Computed properties of AgGaP2Se4S2 (C2)

This crystal was modelled from AgGaP2S6 (C2; itself a constructed crystal) by replacing 66.7% of the S by Se in an ordered pattern.

How was it computed?
Our DFT code relaxed the cell in r2SCAN+D3(BJ), with our DFT code's soft PAW datasets, plane waves to 500 eV, Gaussian smearing of 0.02 eV. A copy was also relaxed with the hybrid HSE06+D3(BJ) (our DFT code) and rVV10 (our DFT code).

Computing times, on virtual CPUs of a shared AMD EPYC server
Method | k-points | One run
r2SCAN+D3(BJ) (our DFT code) | 5×5×4 | 1.8 min on 1 CPU
r2SCAN+D3(BJ) (VASP) | 5×5×4 | not given
rVV10 (our DFT code) | 5×5×4 | 94 s on 1 CPU
r2SCAN+D3(BJ) (our DFT code, second run) | 5×5×4 | 61 s on 1 CPU
HLE17 (VASP) | 5×5×4 | not given
DD-r2SCANH (our DFT code) | 3×3×2 | 80 s on 1 CPU
HSE06+D3(BJ) (our DFT code) | 3×3×3 | 91 s on 1 CPU
One run is the wall time to compute the 10-atom cell from scratch, at fixed geometry with those k-points, plus any analysis of its bands, orbitals and charges, which differs between methods. One run of DD-r2SCANH (our DFT code) leaves out the run for its permittivity. Semilocal runs correct the energies, forces and stresses of HSE06+D3(BJ) (our DFT code) for a coarse k-mesh, and a single run's time leaves them out.

The formation energy's elemental references include orthorhombic P and the S8 molecule. HSE06+D3(BJ) (our DFT code): In tests on layered crystals, this functional made a layer's own lattice about 1% too small, and put the layers about 3% too close. The HSE06+D3(BJ) k-mesh is coarse, which can put its gap about 0.05 eV off.

Where are the atoms?
The crystal is monoclinic (C2). Its primitive cell in JSON:
{"lattice_angstrom": [[3.1198, -5.435, 0.0081], [3.1198, 5.435, 0.0081], [-2.0271, 0.0, 6.6594]], "species": ["P", "P", "Se", "Se", "Se", "Se", "S", "S", "Ga", "Ag"], "fractional": [[0.7325, 0.3865, 0.1673], [0.6135, 0.2675, 0.8327], [0.7197, 0.7303, 0.2586], [0.2697, 0.2803, 0.7414], [0.9356, 0.5633, 0.7423], [0.4367, 0.0644, 0.2577], [0.5586, 0.9152, 0.7576], [0.0848, 0.4414, 0.2424], [0.336, 0.664, 0.0], [0.0018, 0.9982, 0.0]]}

What does the calculation predict?
Property | r2SCAN+D3(BJ) | HSE06+D3(BJ) | rVV10
Band gap (eV) | 1.02 | 1.65 | 0.36
Formation energy (eV/atom) | −0.337 | −0.348 | −0.241
Volume per atom (Å³) | 22.60 | 21.50 | 23.60
Bulk modulus (GPa) | n/a | 36 | 30

In r2SCAN+D3(BJ) the gap is indirect.

What is known of its stability?
At 0 K, r2SCAN+D3(BJ) finds no imaginary vibration at the zone centre.